Relaxed structures from a DFT study of an O vacancy in a stack of monoclinic HfO2(001) between TaN(001) electrodes

They can include metastable forms and reference structures, such as a clean host or a free molecule. Learned potentials proposed many of the starting structures, and made any amorphous part.

A periodic cell (Hf60N65O119Ta65), relaxed in r2SCAN:
309
Lattice="11.465 0 0 0.1213 11.555 0 -0.4724 -0.1275 27.6599" pbc="T T T"
N 3.855 3.568 0.007
Ta 7.632 6.773 0.046
Ta 5.311 8.231 0.004
N 7.374 8.995 0.025
Ta 2.71 10.208 0.033
Ta 6.748 11.22 0.002
Ta 11.318 0.108 0.081
Ta 8.791 2.34 0.059
Ta 1.749 3.244 0.087
Ta 5.961 3.812 0.101
Ta 10.249 4.713 0.142
Ta 0.937 7.466 0.136
Ta 9.681 9.312 0.11
N 9.23 11.53 0.101
N 8.104 4.441 0.166
N 0.953 5.244 0.151
Ta 3.14 5.771 0.221
N 3.081 7.963 0.24
Ta 6.188 1.682 1.976
Ta 5.806 6.422 2.029
Ta 9.971 7.349 2.034
Ta 4.604 10.736 2.038
Ta 2.142 0.7 2.136
Ta 10.691 2.694 2.057
Ta 0.281 9.77 2.052
N 6.905 11.112 2.146
Ta 9.236 0.057 2.218
N 11.379 0.527 2.167
N 8.396 2.047 2.19
N 1.461 3.044 2.195
Ta 3.602 3.732 2.196
N 5.999 3.997 2.216
N 10.355 5.004 2.226
N 3.885 5.837 2.247
N 7.969 6.64 2.166
N 5.127 8.542 2.173
Ta 7.363 8.841 2.223
N 2.47 9.997 2.19
N 4.097 1.464 2.297
Ta 8.223 4.212 2.338
Ta 1.15 5.306 2.303
N 0.608 7.581 2.308
Ta 2.769 7.696 2.28
N 9.492 9.501 2.311
N 4.652 10.516 4.23
N 1.942 1.003 4.309
N 6.346 1.823 4.278
N 10.92 2.602 4.314
N 3.932 3.549 4.326
Ta 6.206 3.948 4.347
Ta 10.129 4.543 4.302
N 8.072 5.014 4.285
N 0.656 5.181 4.349
N 5.604 6.243 4.349
Ta 7.782 7.023 4.3
N 9.99 7.343 4.309
N 7.463 9.255 4.285
N 0.447 9.762 4.269
Ta 2.551 10.373 4.343
N 8.775 0.047 4.403
Ta 11.126 0.442 4.369
Ta 8.554 2.187 4.396
Ta 1.716 3.291 4.358
Ta 3.367 5.803 4.38
N 3.01 8.055 4.403
Ta 5.354 8.415 4.356
Ta 9.742 9.606 4.426
Ta 4.223 1.212 4.498
Ta 0.765 7.348 4.48
Ta 6.688 11.233 4.457
Ta 8.175 4.322 6.282
N 10.357 4.672 6.424
Ta 1.039 5.212 6.443
N 8.012 6.677 6.437
Ta 7.275 8.792 6.359
N 0.185 0.687 6.475
Ta 2.304 0.826 6.496
Ta 10.561 2.49 6.536
N 1.473 3.054 6.486
Ta 3.595 3.881 6.474
N 5.989 4.058 6.513
N 3.797 6.018 6.537
Ta 10.132 6.914 6.511
Ta 2.693 7.819 6.512
N 0.561 8.009 6.508
N 5.004 8.477 6.502
N 9.484 9.302 6.529
Ta 0.143 10.069 6.455
N 2.467 10.135 6.473
Ta 4.732 10.639 6.492
N 7.03 10.999 6.548
Ta 8.993 0.026 6.609
Ta 6.284 1.614 6.573
N 4.182 1.891 6.58
N 8.353 2.226 6.644
Ta 5.817 6.358 6.629
Ta 11.167 0.523 8.547
N 8.148 4.458 8.499
Ta 10.184 4.977 8.532
Ta 3.027 5.849 8.537
Ta 0.603 7.232 8.513
Ta 4.326 0.92 8.568
Ta 1.916 3.208 8.579
N 3.875 3.827 8.61
Ta 6.042 4.232 8.635
Ta 7.722 6.628 8.642
Ta 5.429 8.37 8.58
N 7.401 8.86 8.572
Ta 9.604 9.488 8.61
N 0.147 9.804 8.624
Ta 2.134 10.377 8.569
N 4.741 10.377 8.604
Ta 6.917 11.096 8.65
N 2.081 1.017 8.662
Ta 8.484 1.941 8.735
N 9.9 7.169 8.656
N 2.638 8.123 8.741
N 10.513 2.737 8.771
N 0.948 5.087 8.764
N 6.306 1.776 8.854
N 5.456 6.234 8.928
N 9.111 11.512 8.966
O 0.028 1.267 10.644
O 10.07 5.041 10.58
O 5.139 8.25 10.622
O 1.756 10.194 10.632
O 4.209 0.082 10.691
O 2.381 3.074 10.666
O 6.341 4.204 10.735
O 3.152 6.162 10.701
O 0.436 7.402 10.651
O 9.49 8.93 10.651
O 6.884 10.698 10.668
Hf 2.282 8.151 10.817
O 7.702 6.7 10.856
Hf 10.514 3.097 11.009
Hf 5.758 6.211 11.135
Hf 9.947 6.953 11.447
Hf 3.404 1.612 11.565
Hf 5.106 10.018 11.627
Hf 7.179 2.582 11.701
Hf 8.441 10.115 11.818
Hf 2.508 4.683 11.941
Hf 0.543 11.336 11.882
O 5.217 2.167 12.188
O 0.526 4.316 12.229
O 9.986 11.271 12.186
O 3.361 9.035 12.312
O 9.181 2.794 12.608
O 4.477 5.014 12.713
O 2.185 0.475 12.753
O 6.742 9.65 12.944
O 7.548 0.647 13.002
O 9.725 5.522 13.115
O 5.672 7.182 13.062
O 2.977 2.956 13.213
O 9.039 8.396 13.163
O 0.842 9.719 13.169
O -0.051 1.207 13.549
O 6.908 3.653 13.456
O 2.199 6.016 13.498
O 4.629 10.889 13.475
Hf 0.151 5.553 13.924
Hf 9.411 0.933 13.953
Hf 4.916 3.28 14.013
Hf 2.728 10.104 14.004
Hf 7.216 7.9 14.118
Hf 8.639 4.285 14.335
Hf 4.067 6.515 14.314
Hf 10.906 8.76 14.297
Hf 6.39 11.264 14.446
Hf 1.618 1.912 14.462
O 9.887 10.608 14.695
O 0.775 3.728 14.849
O 7.719 6.074 14.797
O 3.262 8.356 14.828
O 5.438 1.53 14.893
O 9.492 2.556 15.329
O 4.969 4.89 15.348
O 0.363 7.168 15.336
O 2.588 0.241 15.387
O 7.245 9.516 15.422
O 7.95 0.508 15.669
O 3.416 2.811 15.743
O 10.272 5.089 15.656
O 5.742 7.434 15.695
O 1.221 9.699 15.664
O 9.776 8.469 16.108
O 7.515 3.914 16.184
O 2.99 6.197 16.169
O 5.277 10.863 16.21
O 0.64 1.606 16.282
Hf 11.19 3.422 16.622
Hf 6.619 5.718 16.617
Hf 2.069 8.012 16.573
Hf 8.974 10.347 16.58
Hf 4.28 1.136 16.663
Hf 7.997 2.14 17.038
Hf 10.342 6.722 16.997
Hf 5.796 9.065 17.047
Hf 1.267 11.32 17.018
Hf 3.448 4.441 17.056
O 10.707 11.088 17.333
O 8.345 6.388 17.426
O 3.794 8.706 17.442
O 6.017 1.753 17.53
O 1.462 4.09 17.477
O 0.773 7.003 17.95
O 3.01 0.083 18.01
O 9.892 2.386 18.011
O 5.356 4.7 18.011
O 7.685 9.337 17.964
O 1.514 9.464 18.228
O 8.315 0.251 18.258
O 10.643 4.836 18.281
O 6.101 7.178 18.32
O 3.763 2.56 18.38
O 9.983 7.689 18.839
O 0.762 0.789 18.929
O 7.638 3.186 18.893
O 3.091 5.47 18.892
O 5.42 10.125 18.865
Hf 10.221 0.503 19.215
Hf 7.986 7.433 19.241
Hf 3.409 9.77 19.202
Hf 5.636 2.852 19.331
Hf 1.07 5.157 19.273
Hf 0.261 8.429 19.591
Hf 7.149 10.838 19.61
Hf 2.466 1.58 19.725
Hf 9.403 3.824 19.672
Hf 4.817 6.149 19.677
O 10.6 10.132 19.825
O 8.464 5.62 20.093
O 3.953 7.949 20.075
O 6.214 1.127 20.225
O 1.556 3.4 20.179
O 1.2 6.792 20.538
O 7.999 9.135 20.496
O 3.521 11.441 20.601
O 10.283 2.146 20.663
O 5.612 4.498 20.709
O 1.963 9.355 20.751
O 8.722 0.109 20.858
O 10.987 4.734 20.903
O 6.55 7.007 20.994
O 4.193 2.454 21.076
O 10.686 8.106 21.498
O 6.114 10.553 21.486
O 1.504 1.31 21.558
O 8.248 3.442 21.613
Hf 9.713 9.859 21.738
Hf 2.762 7.58 21.773
Hf 0.44 3.063 21.938
Hf 7.402 5.262 21.898
Hf 5.114 0.822 22.042
O 0.044 10.833 22.144
Hf 2.132 10.966 22.126
Hf 6.456 8.742 22.155
Hf 8.719 1.578 22.265
Hf 4.208 4.195 22.449
Hf 10.84 6.277 22.435
O 4.528 8.151 22.742
O 8.893 6.002 22.973
O 8.317 8.902 22.981
O 6.843 1.362 23.092
O 2.269 3.432 23.052
O 1.492 6.683 23.186
O 2.291 9.1 23.245
O 3.998 11.164 23.193
O 5.906 5.066 23.269
O 10.447 2.014 23.356
O -0.006 4.503 23.387
O 9.179 11.291 23.428
O 4.538 2.183 23.744
O 1.58 0.426 24.049
Hf -0.386 -0.064 24.086
O 6.157 9.455 24.08
O 3.597 5.119 24.318
O 10.81 7.102 24.302
Hf 4.104 9.375 24.395
O -0.294 9.634 24.522
Hf 1.605 5.019 24.551
Hf 7.959 10.117 24.643
Hf 2.731 1.872 24.709
Hf 1.067 8.27 24.716
Hf 6.125 1.845 25.216
Hf 5.312 5.798 25.321
Hf 9.221 6.707 25.444
Hf 10.196 2.747 25.513
O 1.246 3.132 25.519
O 8.225 2.255 25.562
O 7.222 6.422 25.558
O 4.586 7.775 25.562
O 6.766 11.406 25.615
O 5.725 3.799 25.71
O 9.844 4.747 25.677
O 8.906 8.819 25.718
O 2.431 9.531 25.667
O 10.637 0.679 25.816
O 1.468 6.563 25.898
N 0.014 9.431 27.439
N 6.089 1.66 27.459
N 5.021 5.869 27.501
N 9.491 6.865 27.537
N 4.332 10.437 27.466
N 1.548 0.766 27.626
Ta 3.8 1.192 27.598
N 10.54 2.539 27.572

A periodic cell (Hf60N65O119Ta65), relaxed in HSE06:
309
Lattice="11.465 0 0 0.1213 11.555 0 -0.4724 -0.1275 27.6599" pbc="T T T"
N 3.78 3.619 0.004
Ta 7.696 6.672 0.048
Ta 5.366 8.215 0.046
N 7.349 8.901 0.009
Ta 6.778 11.311 0.026
Ta 11.219 0.164 0.141
Ta 8.795 2.408 0.052
Ta 1.74 3.096 0.143
Ta 5.846 3.837 0.098
Ta 10.308 4.688 0.138
Ta 9.424 9.144 0.119
Ta 2.779 10.184 0.083
N 9.166 11.474 0.089
N 8.113 4.444 0.187
N 0.963 5.226 0.191
Ta 0.84 7.551 0.165
Ta 3.032 5.871 0.265
N 3.068 8.031 0.26
Ta 6.189 1.665 1.993
Ta 5.806 6.414 2.034
Ta 9.966 7.306 2.038
Ta 2.107 0.714 2.133
Ta 10.667 2.704 2.072
Ta 0.265 9.862 2.126
Ta 4.576 10.715 2.075
Ta 9.24 0.025 2.169
N 8.406 2.036 2.171
N 1.453 3.04 2.236
Ta 3.581 3.768 2.201
N 5.984 3.986 2.2
N 10.339 4.991 2.239
N 7.957 6.642 2.179
N 5.096 8.535 2.189
N 2.449 10.026 2.244
N 6.889 11.09 2.156
N 11.364 0.572 2.26
N 4.068 1.45 2.27
Ta 1.131 5.298 2.336
N 3.882 5.874 2.253
N 0.593 7.608 2.325
Ta 2.733 7.721 2.297
Ta 7.337 8.859 2.26
N 9.523 9.461 2.31
Ta 8.208 4.219 2.35
N 1.965 0.969 4.311
N 6.33 1.841 4.258
N 10.87 2.584 4.322
N 3.919 3.554 4.324
Ta 10.098 4.542 4.326
N 8.049 5.016 4.284
N 5.609 6.251 4.347
Ta 7.77 7.025 4.303
N 9.975 7.315 4.312
Ta 5.356 8.427 4.344
N 7.452 9.259 4.317
N 0.437 9.754 4.316
N 4.638 10.507 4.257
N 8.791 0.028 4.358
Ta 11.116 0.431 4.436
Ta 8.531 2.177 4.379
Ta 1.713 3.303 4.378
Ta 6.196 3.951 4.356
N 0.602 5.158 4.361
Ta 3.386 5.818 4.381
N 3.014 8.043 4.401
Ta 2.518 10.363 4.403
Ta 4.237 1.206 4.47
Ta 0.732 7.339 4.492
Ta 9.719 9.578 4.454
Ta 6.684 11.253 4.478
Ta 8.167 4.318 6.274
N 10.34 4.634 6.433
Ta 1.032 5.185 6.432
N 7.996 6.67 6.436
Ta 7.281 8.78 6.365
N 0.266 0.653 6.486
Ta 2.342 0.805 6.494
Ta 6.301 1.62 6.536
Ta 10.578 2.429 6.538
N 1.481 3.036 6.475
Ta 3.591 3.859 6.479
N 5.996 4.054 6.503
N 3.795 5.999 6.534
Ta 10.116 6.905 6.525
Ta 2.679 7.8 6.501
N 0.547 7.999 6.511
N 5.001 8.445 6.501
N 9.471 9.285 6.533
Ta 0.104 10.062 6.466
N 2.455 10.12 6.501
Ta 4.761 10.601 6.495
Ta 8.974 0.007 6.586
N 4.199 1.884 6.556
N 8.371 2.225 6.639
Ta 5.812 6.353 6.632
N 7.012 10.984 6.559
Ta 11.206 0.523 8.53
Ta 4.349 0.908 8.538
N 8.149 4.457 8.49
Ta 10.175 4.971 8.518
Ta 3.016 5.829 8.521
Ta 0.613 7.208 8.501
Ta 1.935 3.18 8.559
N 3.888 3.815 8.604
Ta 6.045 4.247 8.615
Ta 7.721 6.611 8.646
Ta 5.433 8.35 8.575
N 7.4 8.841 8.564
Ta 9.617 9.489 8.595
N 0.162 9.823 8.621
Ta 2.178 10.374 8.568
N 4.705 10.35 8.624
Ta 6.879 11.064 8.644
N 2.103 1.01 8.662
Ta 8.479 1.906 8.707
N 0.935 5.062 8.746
N 9.905 7.149 8.674
N 2.631 8.098 8.725
N 6.327 1.733 8.819
N 10.487 2.715 8.764
N 5.456 6.232 8.914
N 9.085 11.492 8.915
O 0.037 1.257 10.636
O 10.076 5.023 10.573
O 0.449 7.397 10.629
O 5.134 8.24 10.615
O 9.496 8.938 10.639
O 1.784 10.185 10.619
O 4.249 0.123 10.68
O 2.422 3.061 10.663
O 6.339 4.196 10.718
O 3.151 6.149 10.688
O 6.894 10.679 10.658
O 7.712 6.691 10.843
Hf 2.296 8.132 10.802
Hf 10.5 3.077 10.977
Hf 5.77 6.209 11.115
Hf 9.955 6.945 11.409
Hf 3.413 1.608 11.585
Hf 5.105 10.023 11.602
Hf 7.182 2.593 11.702
Hf 8.445 10.108 11.821
Hf 2.512 4.673 11.934
Hf 0.55 11.326 11.871
O 5.23 2.175 12.201
O 0.539 4.311 12.226
O 9.997 11.258 12.186
O 3.367 9.034 12.303
O 9.175 2.786 12.598
O 2.184 0.47 12.748
O 4.473 5.008 12.719
O 6.731 9.644 12.934
O 7.561 0.627 12.997
O 9.733 5.518 13.106
O 5.688 7.161 13.055
O 2.986 2.946 13.219
O 9.034 8.407 13.155
O 0.852 9.727 13.173
O 4.632 10.9 13.449
O -0.046 1.203 13.535
O 6.917 3.659 13.452
O 2.207 6.012 13.488
Hf 9.421 0.932 13.943
Hf 0.159 5.556 13.908
Hf 4.925 3.286 14.015
Hf 2.739 10.103 13.995
Hf 7.218 7.902 14.113
Hf 8.648 4.294 14.335
Hf 4.071 6.512 14.309
Hf 10.91 8.759 14.289
Hf 6.39 11.266 14.437
Hf 1.613 1.914 14.459
O 9.898 10.611 14.696
O 7.727 6.079 14.802
O 3.27 8.355 14.825
O 5.443 1.53 14.896
O 0.781 3.729 14.852
O 9.492 2.561 15.322
O 0.365 7.173 15.338
O 2.586 0.247 15.382
O 4.974 4.896 15.352
O 7.245 9.524 15.413
O 7.958 0.509 15.661
O 3.43 2.814 15.746
O 10.283 5.092 15.65
O 5.756 7.437 15.691
O 1.238 9.698 15.665
O 9.777 8.469 16.092
O 7.52 3.918 16.179
O 2.995 6.197 16.162
O 5.274 10.862 16.194
O 0.637 1.606 16.271
Hf 11.196 3.426 16.617
Hf 6.628 5.719 16.614
Hf 2.077 8.011 16.568
Hf 8.978 10.346 16.568
Hf 4.286 1.136 16.657
Hf 7.997 2.142 17.033
Hf 10.348 6.727 16.994
Hf 5.796 9.07 17.041
Hf 1.27 11.322 17.015
Hf 3.45 4.444 17.059
O 10.71 11.087 17.335
O 8.352 6.394 17.429
O 3.799 8.708 17.445
O 6.021 1.754 17.533
O 1.466 4.09 17.485
O 3.009 0.089 18.006
O 9.89 2.396 18.008
O 5.354 4.708 18.014
O 0.777 7.011 17.958
O 7.682 9.346 17.956
O 1.525 9.468 18.23
O 8.324 0.256 18.252
O 10.653 4.842 18.276
O 6.111 7.179 18.319
O 3.772 2.562 18.381
O 9.988 7.712 18.823
O 0.765 0.806 18.913
O 7.641 3.192 18.885
O 3.095 5.48 18.889
O 5.423 10.136 18.852
Hf 10.226 0.514 19.201
Hf 7.995 7.443 19.233
Hf 3.415 9.777 19.199
Hf 5.644 2.861 19.327
Hf 1.078 5.164 19.273
Hf 0.265 8.44 19.596
Hf 7.149 10.853 19.603
Hf 2.466 1.587 19.724
Hf 9.404 3.837 19.669
Hf 4.823 6.156 19.679
O 10.621 10.154 19.835
O 8.469 5.629 20.095
O 3.96 7.955 20.079
O 6.219 1.138 20.226
O 1.565 3.409 20.19
O 7.995 9.15 20.486
O 1.188 6.797 20.56
O 3.511 11.449 20.596
O 10.283 2.156 20.663
O 5.622 4.508 20.711
O 1.976 9.355 20.756
O 8.731 0.12 20.855
O 10.99 4.735 20.892
O 6.566 7.016 20.995
O 4.206 2.461 21.079
O 1.491 1.305 21.546
O 10.672 8.115 21.48
O 6.112 10.565 21.47
O 8.257 3.452 21.609
Hf 9.713 9.877 21.73
Hf 2.777 7.588 21.78
Hf 0.437 3.062 21.93
Hf 7.414 5.273 21.899
Hf 5.126 0.83 22.041
Hf 6.465 8.759 22.145
Hf 2.136 10.969 22.133
O 0.053 10.797 22.187
Hf 8.73 1.588 22.268
Hf 10.869 6.296 22.421
Hf 4.223 4.198 22.463
O 4.544 8.163 22.743
O 8.917 6.009 22.971
O 8.315 8.94 22.974
O 6.854 1.371 23.092
O 2.279 3.412 23.079
O 1.523 6.696 23.206
O 3.998 11.179 23.187
O 5.912 5.073 23.269
O 2.31 9.109 23.26
O 10.448 2.025 23.364
O 0.031 4.524 23.358
O 9.2 11.293 23.43
O 4.551 2.203 23.74
O 1.581 0.459 24.044
Hf -0.375 -0.075 24.117
O 6.166 9.492 24.064
O 3.6 5.11 24.337
O 10.837 7.12 24.285
Hf 4.124 9.385 24.396
Hf 1.603 5.032 24.558
O -0.244 9.646 24.624
Hf 2.722 1.913 24.688
Hf 7.957 10.141 24.651
Hf 1.107 8.273 24.754
Hf 6.122 1.873 25.226
Hf 5.32 5.824 25.334
Hf 9.243 6.687 25.414
Hf 10.189 2.73 25.547
O 1.256 3.148 25.545
O 6.627 -0.117 25.617
O 8.209 2.279 25.574
O 7.251 6.373 25.563
O 4.621 7.791 25.569
O 5.712 3.822 25.735
O 9.895 4.745 25.681
O 8.851 8.777 25.691
O 2.486 9.541 25.685
O 10.582 0.658 25.825
O 1.465 6.552 25.932
N 6.084 1.72 27.47
N 5.026 5.893 27.507
N 9.526 6.85 27.518
N 4.363 10.52 27.518
N 1.557 0.789 27.621
Ta 3.824 1.248 27.626
N 10.548 2.468 27.599
N -0.135 9.555 27.58
